Relaxed structures: P63/mmc AgCoO2(0001) on Cmcm Ta3N5(001)

8 cells of AgCoO2(0001) on 3 of Ta3N5(001), with [5-1-40] along [310]; the film is strained by +3.6% and +1.8% in the plane and −0.9% along its normal. The learned potential PET-MAD placed the film on the substrate, for up to three pairs of terminations. DFT then relaxed up to 6 Å on each side of the interface, with the rest of the substrate held and the rest of the film rigid, and the same atoms of each slab alone.

The interface (32 Ag, 32 Co, 75 N, 64 O and 45 Ta atoms), relaxed in r2SCAN+rVV10:
248
Lattice="5.811 5.1202 0 -5.811 5.1202 0 0 0 64" pbc="T T F"
N -1.94 2.02 7.438
N 1.934 2.02 7.438
N -0.003 7.14 7.438
Ta -0.003 1.461 7.704
Ta -1.94 6.581 7.704
Ta 1.934 6.581 7.704
N -1.939 4.817 8.16
N 1.935 4.817 8.16
N -0.002 9.937 8.16
Ta -1.938 3.241 9.263
Ta 1.936 3.241 9.263
Ta -0.001 8.361 9.263
N -0.001 2.507 9.373
N -1.938 7.627 9.373
N 1.936 7.627 9.373
N -1.935 4.658 10.771
N 1.939 4.658 10.771
N 0.002 9.778 10.771
N -1.938 1.987 11.175
N 1.937 1.987 11.175
N -0.001 7.107 11.175
Ta 0.002 1.381 11.373
Ta -1.935 6.501 11.373
Ta 1.939 6.501 11.373
Ta -1.937 3.752 12.585
Ta 1.937 3.752 12.585
Ta 0 8.872 12.585
N 0 3.158 12.725
N -1.937 8.278 12.725
N 1.937 8.278 12.725
N 0 0.482 13.193
N -1.937 5.602 13.193
N 1.937 5.602 13.193
Ta 0 2.016 14.536
N -1.937 2.694 14.536
N 1.937 2.694 14.536
Ta -1.937 7.136 14.536
Ta 1.937 7.136 14.536
N 0 7.814 14.536
N 0 0.482 15.88
N -1.937 5.602 15.88
N 1.937 5.602 15.88
N 0 3.158 16.348
N -1.937 8.278 16.348
N 1.937 8.278 16.348
Ta -1.937 3.752 16.488
Ta 1.937 3.752 16.488
Ta 0 8.872 16.488
Ta 0 1.369 17.721
Ta -1.937 6.489 17.721
Ta 1.937 6.489 17.721
N -1.937 1.963 17.861
N 1.937 1.963 17.861
N 0 7.083 17.861
N -1.937 4.639 18.328
N 1.937 4.639 18.328
N 0 9.759 18.328
N 0 2.426 19.672
Ta -1.937 3.104 19.672
Ta 1.937 3.104 19.672
N -1.937 7.547 19.672
N 1.937 7.547 19.672
Ta 0 8.224 19.672
N -1.937 4.639 21.016
N 1.937 4.639 21.016
N 0 9.759 21.016
N -1.937 1.963 21.484
N 1.937 1.963 21.484
N 0 7.083 21.484
Ta 0 1.369 21.624
Ta -1.937 6.489 21.624
Ta 1.937 6.489 21.624
Ta -1.937 3.752 22.857
Ta 1.937 3.752 22.857
Ta 0 8.872 22.857
N 0 3.158 22.997
N -1.937 8.278 22.997
N 1.937 8.278 22.997
N 0 0.482 23.465
N -1.937 5.602 23.465
N 1.937 5.602 23.465
Ta 0 2.016 24.808
N -1.937 2.694 24.808
N 1.937 2.694 24.808
Ta -1.937 7.136 24.808
Ta 1.937 7.136 24.808
N 0 7.814 24.808
N 0 0.482 26.152
N -1.937 5.602 26.152
N 1.937 5.602 26.152
N 0 3.158 26.62
N -1.937 8.278 26.62
N 1.937 8.278 26.62
Ta -1.937 3.752 26.76
Ta 1.937 3.752 26.76
Ta 0 8.872 26.76
Ta -0.002 1.373 27.991
Ta -1.937 6.483 27.971
Ta 1.939 6.493 27.991
N -1.937 1.968 28.155
N 1.936 1.975 28.162
N 0.003 7.095 28.162
N -1.935 4.638 28.583
N 1.934 4.641 28.581
N 0.002 9.761 28.579
N -1.937 7.557 29.937
N -0.006 2.425 29.971
Ta -1.936 3.096 29.997
Ta 1.861 3.146 29.97
N 1.946 7.547 29.974
Ta 0.077 8.266 29.969
N -1.938 4.741 31.201
N 1.835 4.823 31.157
N 0.104 9.944 31.153
Ta -1.937 6.556 31.634
N 1.905 1.913 31.735
N -1.933 1.967 31.747
N 0.034 7.018 31.73
Ta -0.045 1.366 31.978
Ta 1.989 6.487 31.977
Ag -0.263 4.345 32.648
Ag -3.588 4.338 32.656
Ag 2.582 3.737 32.834
Ag -0.597 8.838 32.839
O -0.347 1.31 34.154
O 2.314 6.431 34.157
O -1.917 3.913 34.454
O 0.946 3.881 34.491
O -3.302 6.437 34.496
O -0.531 6.437 34.501
O 1.028 9.001 34.495
O 3.892 3.83 34.562
Co -1.919 2.197 35.261
Co 1.003 2.17 35.346
Co -3.346 4.744 35.426
Co -0.489 4.742 35.427
Co 2.412 4.76 35.387
Co 5.372 4.76 35.387
Co 0.971 7.29 35.35
Co -1.918 7.274 35.467
O 3.892 5.646 36.233
O -3.331 2.971 36.266
O -0.504 2.969 36.265
O 2.391 3.07 36.337
O -4.83 5.622 36.297
O 0.994 5.62 36.298
O -0.418 8.192 36.339
O -1.918 5.582 36.356
Ag -3.371 3.035 38.398
Ag -0.465 3.035 38.398
Ag 2.441 3.035 38.398
Ag -4.823 5.595 38.398
Ag -1.918 5.595 38.398
Ag 0.988 5.595 38.398
Ag 3.893 5.595 38.398
Ag -0.465 8.155 38.398
O -3.371 3.036 40.495
O -0.466 3.036 40.495
O 2.44 3.036 40.495
O -4.824 5.596 40.495
O -1.919 5.596 40.495
O 0.987 5.596 40.495
O 3.892 5.596 40.495
O -0.466 8.156 40.495
Co -1.919 2.178 41.432
Co 0.987 2.178 41.432
Co -3.371 4.738 41.432
Co -0.466 4.738 41.432
Co 2.44 4.738 41.432
Co 5.345 4.738 41.432
Co -1.919 7.298 41.432
Co 0.987 7.298 41.432
O -0.466 1.32 42.369
O -1.918 3.88 42.369
O 0.987 3.88 42.369
O 3.892 3.88 42.369
O -3.371 6.44 42.369
O -0.466 6.44 42.369
O 2.44 6.44 42.369
O 0.987 9 42.369
Ag -0.465 1.322 44.465
Ag -1.918 3.882 44.465
Ag 0.987 3.882 44.465
Ag 3.893 3.882 44.465
Ag -3.371 6.442 44.465
Ag -0.465 6.442 44.465
Ag 2.44 6.442 44.465
Ag 0.987 9.002 44.465
O -0.466 1.32 46.561
O -1.919 3.88 46.561
O 0.986 3.88 46.561
O 3.892 3.88 46.561
O -3.372 6.44 46.561
O -0.466 6.44 46.561
O 2.439 6.44 46.561
O 0.987 9 46.561
Co -1.919 2.179 47.499
Co 0.987 2.178 47.499
Co -3.372 4.739 47.499
Co -0.466 4.739 47.499
Co 2.439 4.739 47.499
Co 5.345 4.739 47.499
Co -1.919 7.299 47.499
Co 0.987 7.299 47.499
O -3.372 3.037 48.436
O -0.466 3.037 48.436
O 2.439 3.037 48.436
O -4.824 5.597 48.436
O -1.919 5.597 48.436
O 0.987 5.597 48.436
O 3.892 5.597 48.436
O -0.466 8.157 48.436
Ag -3.371 3.035 50.532
Ag -0.465 3.035 50.532
Ag 2.441 3.035 50.532
Ag -4.823 5.595 50.532
Ag -1.918 5.595 50.532
Ag 0.988 5.595 50.532
Ag 3.893 5.595 50.532
Ag -0.465 8.155 50.532
O -3.371 3.043 52.623
O -0.466 3.043 52.623
O 2.44 3.043 52.623
O -4.824 5.593 52.618
O -1.918 5.593 52.618
O 0.987 5.593 52.618
O 3.893 5.593 52.618
O -0.466 8.163 52.623
Co -1.92 2.199 53.553
Co 0.986 2.199 53.553
Co -3.372 4.721 53.561
Co -0.466 4.721 53.561
Co 2.439 4.721 53.561
Co 5.345 4.721 53.561
Co -1.92 7.319 53.553
Co 0.986 7.319 53.553
O -0.466 1.328 54.443
O -3.372 6.448 54.443
O -0.466 6.448 54.443
O 2.439 6.448 54.443
O -1.918 3.877 54.452
O 0.987 3.877 54.452
O 3.893 3.877 54.452
O 0.987 8.997 54.452
Ag -0.525 1.352 56.572
Ag -3.43 6.472 56.572
Ag -0.525 6.472 56.572
Ag 2.381 6.472 56.572

The strained slab of P63/mmc AgCoO2(0001) alone (32 Ag, 32 Co and 64 O atoms), relaxed in r2SCAN+rVV10:
128
Lattice="5.811 5.1202 0 -5.811 5.1202 0 0 0 38.4" pbc="T T F"
Ag 2.399 2.944 7.283
Ag -4.889 5.583 7.296
Ag -2.02 5.562 7.275
Ag -0.546 8.077 7.307
O -0.424 1.264 9.03
O 1.022 3.817 9.021
O -1.927 3.898 9.004
O -0.492 6.42 9.04
O 2.434 6.397 9.033
O 0.968 8.985 9.021
O 3.896 3.821 9.064
O -3.367 6.41 9.124
Co -1.93 2.137 9.895
Co -0.465 4.692 9.927
Co 2.436 4.723 9.942
Co 1.011 7.247 9.936
Co 0.977 2.155 9.986
Co -3.36 4.686 9.975
Co 5.349 4.716 9.973
Co -1.908 7.268 10.014
O -3.358 2.986 10.866
O -0.475 3.013 10.866
O 2.439 3.017 10.912
O -1.9 5.54 10.902
O -4.832 5.552 10.908
O 0.994 5.56 10.871
O 3.894 5.587 10.874
O -0.452 8.123 10.9
Ag -3.36 3.003 12.982
Ag -0.454 3.003 12.982
Ag 2.451 3.003 12.982
Ag -4.812 5.563 12.982
Ag -1.907 5.563 12.982
Ag 0.998 5.563 12.982
Ag 3.904 5.563 12.982
Ag -0.454 8.124 12.982
O -3.361 3.005 15.078
O -0.455 3.005 15.078
O 2.45 3.005 15.078
O -4.813 5.565 15.078
O -1.908 5.565 15.078
O 0.998 5.565 15.078
O 3.903 5.565 15.078
O -0.455 8.125 15.078
Co -1.908 2.147 16.015
Co 0.998 2.147 16.015
Co -3.361 4.707 16.015
Co -0.455 4.707 16.015
Co 2.45 4.707 16.015
Co -1.908 7.267 16.015
Co 0.998 7.267 16.015
Co -0.455 9.827 16.015
O -0.455 1.289 16.952
O -1.908 3.849 16.952
O 0.998 3.849 16.952
O 3.903 3.849 16.952
O -3.361 6.409 16.952
O -0.455 6.409 16.952
O 2.451 6.409 16.952
O 0.998 8.969 16.952
Ag -0.455 1.291 19.049
Ag -1.907 3.851 19.049
Ag 0.998 3.851 19.049
Ag 3.904 3.851 19.049
Ag -3.36 6.411 19.049
Ag -0.455 6.411 19.049
Ag 2.451 6.411 19.049
Ag 0.998 8.971 19.049
O -0.455 1.289 21.145
O -1.908 3.849 21.145
O 0.997 3.849 21.145
O 3.903 3.849 21.145
O -3.361 6.409 21.145
O -0.455 6.409 21.145
O 2.45 6.409 21.145
O 0.997 8.969 21.145
Co -1.908 2.147 22.082
Co 0.997 2.147 22.082
Co -3.361 4.707 22.082
Co -0.455 4.707 22.082
Co 2.45 4.707 22.082
Co -1.908 7.267 22.082
Co 0.997 7.267 22.082
Co -0.456 9.828 22.082
O -3.361 3.006 23.019
O -0.455 3.006 23.019
O 2.45 3.006 23.019
O -4.814 5.566 23.019
O -1.908 5.566 23.019
O 0.997 5.566 23.019
O 3.903 5.566 23.019
O -0.455 8.126 23.019
Ag -3.36 3.003 25.116
Ag -0.454 3.003 25.116
Ag 2.451 3.003 25.116
Ag -4.812 5.563 25.116
Ag -1.907 5.563 25.116
Ag 0.998 5.563 25.116
Ag 3.904 5.563 25.116
Ag -0.454 8.124 25.116
O -3.36 3.012 27.207
O -0.455 3.012 27.207
O 2.451 3.012 27.207
O -4.813 5.562 27.202
O -1.907 5.562 27.202
O 0.998 5.562 27.202
O 3.904 5.562 27.202
O -0.455 8.132 27.207
Co -1.909 2.167 28.137
Co 0.996 2.167 28.137
Co -3.361 4.69 28.144
Co -0.455 4.69 28.144
Co 2.45 4.69 28.144
Co -1.909 7.288 28.137
Co 0.996 7.288 28.137
Co -0.455 9.81 28.144
O -0.455 1.297 29.026
O -1.907 3.845 29.036
O 0.998 3.845 29.036
O 3.904 3.845 29.036
O -3.361 6.417 29.026
O -0.455 6.417 29.026
O 2.45 6.417 29.026
O 0.998 8.966 29.036
Ag -0.514 1.321 31.156
Ag -3.42 6.441 31.156
Ag -0.514 6.441 31.156
Ag 2.391 6.441 31.156
